Relaxed surfaces of IrSe2 (P-3m1)

Miller indices refer to the conventional cell with roughly a = 3.7 Å, c = 5.0 Å. A slab's termination, or an adsorbate's site, needn't be the most stable one. Unless it was free, the lattice is the bulk crystal's, which may come from another functional.

A (0001) slab (2 Ir and 4 Se atoms), relaxed in r2SCAN:
6
Lattice="3.6877 0 0 -1.8438 3.1936 0 0 0 22.0884" pbc="T T F"
Se 1.844 1.065 7.175
Ir 0 0 8.47
Se 0 2.129 9.772
Se 1.844 1.065 12.316
Ir 0 0 13.618
Se 0 2.129 14.913

A (0001) slab with H added as an adsorbate (1 H, 6 Ir and 12 Se atoms), relaxed in r2SCAN with the first 9 atoms held:
19
Lattice="0 6.3873 0 -5.5315 3.1936 0 0 0 22.0884" pbc="T T F"
Se -1.844 1.065 5.925
Se -3.688 4.258 5.925
Se 0 4.258 5.925
Ir 0 0 7.22
Ir -1.844 3.194 7.22
Ir -3.688 6.387 7.22
Se -3.688 2.129 8.522
Se 0 2.129 8.522
Se -1.844 5.323 8.522
Se -3.686 4.26 11.114
Se -0.002 4.259 11.113
Se -1.844 7.449 11.114
Ir -1.844 3.118 12.401
Ir -5.466 3.231 12.401
Ir -3.754 6.425 12.401
Se -1.844 5.323 13.558
Se -3.687 2.129 13.749
Se 0 2.129 13.749
H -1.842 5.322 15.048

A (0001) slab with H added as an adsorbate (1 H, 6 Ir and 12 Se atoms), relaxed in r2SCAN with the first 9 atoms held:
19
Lattice="0 6.3873 0 -5.5315 3.1936 0 0 0 22.0884" pbc="T T F"
Se -1.844 1.065 5.925
Se -3.688 4.258 5.925
Se 0 4.258 5.925
Ir 0 0 7.22
Ir -1.844 3.194 7.22
Ir -3.688 6.387 7.22
Se -3.688 2.129 8.522
Se 0 2.129 8.522
Se -1.844 5.323 8.522
Se -1.804 1.049 11.128
Se -3.713 4.244 11.124
Se -5.525 7.494 11.128
Ir -1.839 3.199 12.353
Ir -3.681 6.389 12.353
Ir -5.524 3.198 12.611
Se -3.566 2.065 13.727
Se -1.95 5.261 13.727
Se -5.526 5.46 13.727
H -5.51 3.206 14.168

A (0001) slab (6 Ir and 12 Se atoms), relaxed in r2SCAN with the first 9 atoms held:
18
Lattice="0 6.3873 0 -5.5315 3.1936 0 0 0 22.0884" pbc="T T F"
Se -1.844 1.065 5.925
Se -3.688 4.258 5.925
Se 0 4.258 5.925
Ir 0 0 7.22
Ir -1.844 3.194 7.22
Ir -3.688 6.387 7.22
Se -3.688 2.129 8.522
Se 0 2.129 8.522
Se -1.844 5.323 8.522
Se -3.674 4.267 11.066
Se -0.014 4.266 11.065
Se -1.844 7.435 11.066
Ir -5.5 3.212 12.369
Ir -1.844 3.157 12.369
Ir -3.72 6.406 12.369
Se -1.844 5.323 13.61
Se -3.687 2.129 13.694
Se 0 2.129 13.694

A (0001) slab with CO added as an adsorbate (1 C, 6 Ir, 1 O and 12 Se atoms), relaxed in r2SCAN with the first 9 atoms held:
20
Lattice="0 6.3873 0 -5.5315 3.1936 0 0 0 22.0884" pbc="T T F"
Se -1.844 1.065 5.925
Se -3.688 4.258 5.925
Se 0 4.258 5.925
Ir 0 0 7.22
Ir -1.844 3.194 7.22
Ir -3.688 6.387 7.22
Se -3.688 2.129 8.522
Se 0 2.129 8.522
Se -1.844 5.323 8.522
Se 0 4.242 10.956
Se -1.841 1.064 11.181
Se -3.691 4.257 11.181
Ir -1.765 3.252 12.417
Ir 0 6.262 12.424
Ir -3.766 6.445 12.417
Se 0 2.076 13.706
Se -3.633 2.153 13.73
Se -1.899 5.347 13.73
C 0 0.216 16.883
O 0 1.035 17.656

A (0001) slab (6 Ir and 12 Se atoms), relaxed in r2SCAN with the first 9 atoms held:
18
Lattice="0 6.3873 0 -5.5315 3.1936 0 0 0 22.0884" pbc="T T F"
Se -1.844 1.065 5.925
Se -3.688 4.258 5.925
Se 0 4.258 5.925
Ir 0 0 7.22
Ir -1.844 3.194 7.22
Ir -3.688 6.387 7.22
Se -3.688 2.129 8.522
Se 0 2.129 8.522
Se -1.844 5.323 8.522
Se 0 4.264 10.96
Se -1.839 1.076 11.186
Se -3.692 4.27 11.186
Ir -1.755 3.26 12.419
Ir 0 6.286 12.422
Ir -3.776 6.454 12.419
Se 0 2.082 13.725
Se -3.641 2.167 13.731
Se -1.891 5.361 13.731
